Relaxed surfaces of Zr2Si2SbTe (P4/nmm)

Miller indices refer to the conventional cell with roughly a = 3.7 Å, c = 18.7 Å. A slab's termination, or an adsorbate's site, needn't be the most stable one. Unless it was free, the lattice is the bulk crystal's, which may come from another functional.

A (001) slab (2 Sb, 4 Si, 2 Te and 4 Zr atoms), relaxed in r2SCAN:
12
Lattice="3.7214 0 0 0 3.7214 0 0 0 30.6278" pbc="T T F"
Te 0.93 0.93 7.485
Zr 2.791 2.791 8.823
Si 2.791 0.93 10.965
Si 0.93 2.791 10.965
Zr 0.93 0.93 13.067
Sb 2.791 2.791 14.377
Sb 0.93 0.93 16.25
Zr 2.791 2.791 17.561
Si 2.791 0.93 19.663
Si 0.93 2.791 19.663
Zr 0.93 0.93 21.805
Te 2.791 2.791 23.143

A (110) slab (8 Sb, 16 Si, 8 Te and 16 Zr atoms), relaxed in r2SCAN:
48
Lattice="5.2628 0 0 0 18.7321 0 0 0 25.5256" pbc="T T F"
Si 2.519 5.553 8.417
Sb 2.519 8.125 8.401
Sb 5.15 10.608 8.401
Si 5.15 13.179 8.417
Te 5.15 1.85 8.455
Te 2.519 16.882 8.455
Zr 2.519 2.926 8.971
Zr 5.15 6.89 8.966
Zr 2.519 11.842 8.966
Zr 5.15 15.806 8.971
Si 1.13 4.909 10.328
Si 3.908 4.909 10.328
Si 1.277 13.823 10.328
Si 3.761 13.823 10.328
Sb 5.15 8.426 11.347
Sb 2.519 10.306 11.347
Te 2.519 1.402 11.403
Zr 2.519 7.092 11.429
Zr 5.15 11.64 11.429
Te 5.15 17.33 11.403
Zr 5.15 2.767 11.465
Zr 2.519 15.965 11.465
Si 1.203 4.956 12.763
Si 3.834 4.956 12.763
Si 1.203 13.776 12.763
Si 3.834 13.776 12.763
Te 5.15 1.402 14.123
Zr 2.519 2.767 14.061
Zr 5.15 7.092 14.097
Zr 2.519 11.64 14.097
Zr 5.15 15.965 14.061
Te 2.519 17.33 14.123
Sb 2.519 8.426 14.178
Sb 5.15 10.306 14.178
Si 1.277 4.909 15.198
Si 3.761 4.909 15.198
Si 1.13 13.823 15.198
Si 3.908 13.823 15.198
Zr 5.15 2.926 16.555
Zr 2.519 6.89 16.56
Zr 5.15 11.842 16.56
Zr 2.519 15.806 16.555
Te 2.519 1.85 17.07
Si 5.15 5.553 17.109
Sb 5.15 8.125 17.125
Sb 2.519 10.608 17.125
Si 2.519 13.179 17.109
Te 5.15 16.882 17.07

A (111) slab (8 Sb, 16 Si, 8 Te and 16 Zr atoms), relaxed in r2SCAN:
48
Lattice="5.2628 0 0 2.6314 18.916 0 0 0 24.9914" pbc="T T F"
Te 5.263 1.922 7.011
Sb 5.263 10.82 7.644
Zr 2.631 2.486 7.92
Sb 2.631 7.784 8.166
Si 3.943 13.18 8.241
Si 6.582 13.18 8.241
Zr 5.263 6.512 8.372
Zr 2.631 10.904 8.947
Si 1.299 4.311 9.39
Si 3.964 4.311 9.39
Te 2.631 16.299 9.481
Zr 5.263 15.066 9.607
Te 2.631 0.593 9.973
Zr 5.263 1.99 10.261
Si 3.952 12.799 10.63
Si 6.573 12.799 10.63
Zr 2.631 6.229 10.926
Sb 5.263 7.45 11.036
Sb 2.631 9.314 11.258
Zr 5.263 10.528 11.508
Si 1.326 3.911 11.846
Si 3.936 3.911 11.846
Zr 2.631 14.788 12.113
Te 5.263 16.116 12.359
Te 5.263 0.237 12.633
Zr 2.631 1.566 12.878
Si 3.936 12.442 13.146
Si 6.589 12.442 13.146
Zr 5.263 5.825 13.484
Sb 2.631 7.04 13.734
Sb 5.263 8.904 13.955
Zr 2.631 10.125 14.065
Si 1.311 3.555 14.361
Si 3.952 3.555 14.361
Zr 5.263 14.363 14.73
Te 2.631 15.76 15.018
Zr 5.263 1.287 15.385
Te 2.631 0.055 15.51
Si 3.964 12.043 15.602
Si 6.561 12.043 15.602
Zr 2.631 5.449 16.044
Zr 5.263 9.842 16.619
Si 1.319 3.173 16.75
Si 3.943 3.173 16.75
Sb 2.631 8.57 16.825
Zr 2.631 13.867 17.071
Sb 5.263 5.534 17.347
Te 5.263 14.432 17.981

A (112) slab (10 Sb, 20 Si, 10 Te and 20 Zr atoms), relaxed in r2SCAN with the first 24 atoms held:
60
Lattice="5.2628 0 0 0 19.4573 0 0 0 27.6666" pbc="T T F"
Zr 2.631 13.489 11.88
Zr 0 4.365 12.05
Te 0 14.76 12.237
Sb 2.631 5.618 12.402
Si 1.316 11.069 12.567
Si 3.947 11.069 12.567
Si 1.316 1.983 12.747
Si 3.947 1.983 12.747
Sb 0 7.433 12.912
Te 2.631 17.749 13.077
Zr 2.631 8.687 13.264
Zr 0 19.02 13.434
Zr 0 12.778 14.413
Zr 2.631 3.653 14.583
Te 2.631 14.049 14.77
Sb 0 4.907 14.935
Si 1.316 10.357 15.1
Si 3.947 10.357 15.1
Si 1.316 1.271 15.281
Si 3.947 1.271 15.281
Sb 2.631 6.722 15.445
Te 0 17.037 15.61
Zr 0 7.975 15.797
Zr 2.631 18.308 15.967
Sb 0.001 9.099 7.475
Te 2.631 0.006 7.826
Si 1.31 3.342 7.984
Si 3.951 3.342 7.984
Si 0.001 11.566 8.237
Zr 5.262 1.064 8.45
Zr 2.632 10.181 8.4
Sb 5.262 5.76 8.736
Te 2.632 15.184 9.241
Zr 0.001 14.02 9.488
Zr 2.631 5.031 9.611
Si 1.376 11.747 10.25
Si 3.888 11.747 10.25
Si 1.33 2.663 10.325
Si 3.932 2.663 10.326
Sb 2.632 8.071 10.275
Te 0 18.413 10.498
Zr 0.001 9.395 10.648
Zr 2.631 0.258 10.858
Zr 2.631 12.1 16.976
Zr 0 2.938 17.112
Si 1.402 9.738 17.447
Si 3.861 9.738 17.447
Te 0 13.436 17.355
Si 1.295 0.599 17.594
Si 3.968 0.599 17.594
Sb 2.631 4.159 17.714
Zr 2.631 7.352 18.227
Zr 0 17.84 18.399
Te 2.631 16.709 18.683
Sb 0 6.144 18.772
Si 0 8.645 19.101
Zr 0 11.316 19.262
Zr 2.631 1.915 19.472
Te 2.631 12.153 20.103
Sb 0 1.094 20.266

A (102) slab (12 Sb, 24 Si, 12 Te and 24 Zr atoms), relaxed in r2SCAN with the first 28 atoms held:
72
Lattice="7.4427 0 0 0 20.1565 0 0 0 25.3751" pbc="T T F"
Te 0.93 14.248 10.958
Te 4.652 14.248 10.958
Sb 0.93 4.736 11.183
Sb 4.652 4.736 11.183
Si 0.93 10.341 11.408
Si 4.652 10.341 11.408
Si 0.93 0.884 11.655
Si 4.652 0.884 11.655
Zr 2.791 12.334 12.2
Zr 6.512 12.334 12.2
Zr 2.791 2.839 12.432
Zr 6.512 2.839 12.432
Zr 0.93 7.699 12.36
Zr 4.652 7.699 12.36
Zr 0.93 18.36 12.592
Zr 4.652 18.36 12.592
Si 2.791 9.654 13.137
Si 6.512 9.654 13.137
Si 2.791 0.197 13.384
Si 6.512 0.197 13.384
Sb 2.791 5.801 13.609
Sb 6.512 5.801 13.609
Te 2.791 16.446 13.834
Te 6.512 16.446 13.834
Te 0.93 12.874 14.417
Te 4.652 12.874 14.417
Sb 0.93 3.362 14.642
Sb 4.652 3.362 14.642
Te 0.93 15.054 7.084
Sb 0.93 6.326 7.655
Sb 4.652 6.344 7.657
Si 4.652 11.684 8.089
Si 0.93 11.61 8.198
Si 0.93 2.185 8.392
Si 4.652 2.184 8.394
Zr 2.687 13.607 8.809
Zr 6.616 13.607 8.809
Zr 2.791 4.268 8.941
Zr 6.512 4.268 8.941
Zr 0.93 9.073 8.914
Zr 4.652 9.125 8.881
Zr 0.93 19.841 9.274
Zr 4.652 19.844 9.284
Si 2.809 11.029 9.698
Si 6.494 11.029 9.698
Si 2.789 1.634 9.912
Si 6.515 1.634 9.912
Sb 2.802 7.177 10.028
Sb 6.501 7.177 10.028
Te 2.792 17.828 10.228
Te 6.511 17.828 10.228
Si 4.652 8.94 14.803
Si 0.93 8.962 14.923
Si 0.93 19.655 15.093
Si 4.652 19.654 15.097
Zr 2.872 10.916 15.608
Zr 6.432 10.916 15.608
Zr 4.652 6.257 15.827
Zr 2.791 1.445 15.859
Zr 6.512 1.445 15.859
Zr 0.93 6.279 15.855
Zr 0.93 16.981 16.076
Zr 4.652 16.975 16.075
Si 2.832 8.292 16.318
Si 6.471 8.292 16.318
Si 2.787 19.084 16.64
Si 6.516 19.084 16.64
Sb 2.788 4.186 17.075
Sb 6.516 4.186 17.075
Te 2.794 15.405 17.565
Te 6.51 15.405 17.565
Te 4.652 10.972 17.834

A (112) slab (10 Sb, 20 Si, 10 Te and 20 Zr atoms), relaxed in r2SCAN with the first 24 atoms held:
60
Lattice="5.2628 0 0 0 19.4573 0 0 0 27.4859" pbc="T T F"
Zr 0 14.201 11.699
Zr 2.631 5.077 11.869
Te 2.631 15.472 12.056
Sb 0 6.33 12.221
Si 1.316 11.78 12.386
Si 3.947 11.78 12.386
Si 1.316 2.695 12.567
Si 3.947 2.695 12.567
Sb 2.631 8.145 12.731
Te 0 18.46 12.896
Zr 0 9.399 13.083
Zr 2.631 0.274 13.253
Zr 2.631 13.489 14.233
Zr 0 4.365 14.402
Te 0 14.76 14.59
Sb 2.631 5.618 14.755
Si 1.316 11.069 14.919
Si 3.947 11.069 14.919
Si 1.316 1.983 15.1
Si 3.947 1.983 15.1
Sb 0 7.433 15.265
Te 2.631 17.749 15.429
Zr 2.631 8.687 15.617
Zr 0 19.02 15.786
Sb 2.631 12.003 7.408
Te 0 0.669 7.659
Si 1.301 4.029 7.781
Si 3.961 4.029 7.781
Sb 2.631 6.396 8.227
Zr 0 11.132 8.186
Zr 2.631 1.751 8.264
Te 0 15.796 8.986
Zr 2.631 14.677 9.269
Zr 0 5.759 9.43
Sb 0 8.842 9.881
Si 1.305 3.382 10.131
Si 3.958 3.382 10.131
Si 1.338 12.449 10.072
Si 3.925 12.449 10.072
Te 2.631 19.123 10.328
Zr 2.631 10.103 10.538
Zr 0 0.973 10.678
Zr 0 12.791 16.808
Zr 2.631 3.66 16.948
Te 2.631 14.097 17.158
Si 1.338 1.314 17.414
Si 3.925 1.314 17.414
Si 1.305 10.382 17.355
Si 3.958 10.382 17.355
Sb 0 4.921 17.605
Zr 0 8.004 18.056
Zr 2.631 18.544 18.217
Te 0 17.424 18.5
Zr 2.631 12.012 19.222
Zr 0 2.631 19.3
Sb 2.631 7.368 19.259
Si 1.301 9.734 19.705
Si 3.961 9.734 19.705
Te 0 13.094 19.827
Sb 2.631 1.761 20.077
